Relaxed structures: Fm-3m Pd(111) on Fm-3m ThN(111)

7 cells of Pd(111) on 4 of ThN(111), with [12-3] along [10-1]; the film is strained by +0.1% and +0.1% in the plane and +0.1% along its normal. The learned potential PET-MAD placed the film on the substrate, for up to three pairs of terminations. DFT then relaxed up to 6 Å on each side of the interface, with the rest of the substrate held and the rest of the film rigid, and the same atoms of each slab alone.

The interface (N16Pd42Th16), relaxed in r2SCAN+rVV10:
74
Lattice="7.298 0 0 -3.649 6.3202 0 0 0 38.4" pbc="T T F"
N 1.819 1.055 7.544
N 5.468 1.055 7.544
N -0.005 4.215 7.544
N 3.644 4.215 7.544
Th 3.646 0.002 8.309
Th 7.295 0.002 8.309
Th 1.822 3.162 8.309
Th 5.471 3.162 8.309
N 0 2.108 10.178
N 3.648 2.108 10.178
N -1.825 5.268 10.178
N 1.824 5.268 10.178
Th 1.822 1.054 11.426
Th 5.471 1.054 11.426
Th -0.002 4.214 11.426
Th 3.647 4.214 11.426
N 3.647 0.002 12.865
N 1.826 3.163 12.856
N 5.47 3.163 12.858
N 3.644 6.319 12.856
Th -0.001 2.108 14.43
Th 3.646 2.106 14.423
Th -1.825 5.268 14.424
Th 1.821 5.267 14.424
N 1.862 1.048 15.903
N 5.448 1.025 15.904
N 3.645 4.214 15.931
N -0.012 4.252 15.906
Th 0.012 0.019 17.331
Th 5.48 3.143 17.332
Th 1.805 3.165 17.332
Th 0 6.319 17.367
Pd 6.158 1.005 19.622
Pd 1.523 1.701 19.628
Pd 4.028 2.705 19.616
Pd -0.41 3.662 19.626
Pd 2.126 4.655 19.614
Pd -2.532 5.327 19.618
Pd 3.64 0.016 19.962
Pd 0.5 0.613 21.944
Pd 5.719 2.441 21.943
Pd 1.044 3.329 21.944
Pd 3.095 1.556 22.046
Pd 3.637 4.236 21.95
Pd -1.07 5.104 22.047
Pd 1.59 6.043 22.048
Pd -0.014 2.132 24.22
Pd 2.583 3.05 24.247
Pd -2.108 3.922 24.247
Pd 3.132 5.744 24.248
Pd 2.064 0.328 24.257
Pd 4.682 1.234 24.257
Pd 0.51 4.836 24.258
Pd 3.635 0.025 26.49
Pd 6.241 0.928 26.49
Pd 1.55 1.831 26.49
Pd 4.156 2.734 26.49
Pd -0.535 3.636 26.49
Pd 2.071 4.539 26.49
Pd -2.62 5.442 26.49
Pd 0.508 0.624 28.716
Pd 3.115 1.527 28.716
Pd 5.721 2.429 28.716
Pd 1.029 3.332 28.716
Pd 3.636 4.235 28.716
Pd -1.056 5.138 28.716
Pd 1.551 6.041 28.716
Pd 2.073 0.325 30.97
Pd 4.679 1.228 30.97
Pd -0.012 2.131 30.97
Pd 2.594 3.034 30.97
Pd -2.098 3.937 30.97
Pd 0.509 4.84 30.97
Pd 3.115 5.742 30.97

The strained slab of Fm-3m Pd(111) alone (Pd42), relaxed in r2SCAN+rVV10:
42
Lattice="7.298 0 0 -3.649 6.3202 0 0 0 25.6" pbc="T T F"
Pd 3.645 0.023 7.209
Pd 6.252 0.932 7.209
Pd 1.56 1.83 7.209
Pd 4.165 2.733 7.212
Pd -0.527 3.637 7.209
Pd 2.081 4.538 7.21
Pd -2.612 5.443 7.209
Pd 0.507 0.627 9.464
Pd 3.112 1.529 9.466
Pd 5.719 2.433 9.465
Pd 1.029 3.336 9.463
Pd 3.634 4.239 9.464
Pd -1.058 5.14 9.463
Pd 1.549 6.046 9.462
Pd 2.068 0.323 11.687
Pd 4.673 1.227 11.688
Pd -0.018 2.131 11.687
Pd 2.588 3.032 11.688
Pd -2.104 3.936 11.687
Pd 0.504 4.84 11.686
Pd 3.11 5.743 11.686
Pd 3.633 0.021 13.912
Pd 6.24 0.924 13.912
Pd 1.548 1.827 13.912
Pd 4.155 2.729 13.912
Pd -0.537 3.632 13.912
Pd 2.07 4.535 13.912
Pd -2.622 5.438 13.912
Pd 0.506 0.62 16.138
Pd 3.113 1.522 16.138
Pd 5.719 2.425 16.138
Pd 1.028 3.328 16.138
Pd 3.634 4.231 16.138
Pd -1.057 5.134 16.138
Pd 1.549 6.037 16.138
Pd 2.071 0.321 18.391
Pd 4.678 1.224 18.391
Pd -0.014 2.127 18.391
Pd 2.592 3.03 18.391
Pd -2.099 3.932 18.391
Pd 0.507 4.835 18.391
Pd 3.114 5.738 18.391
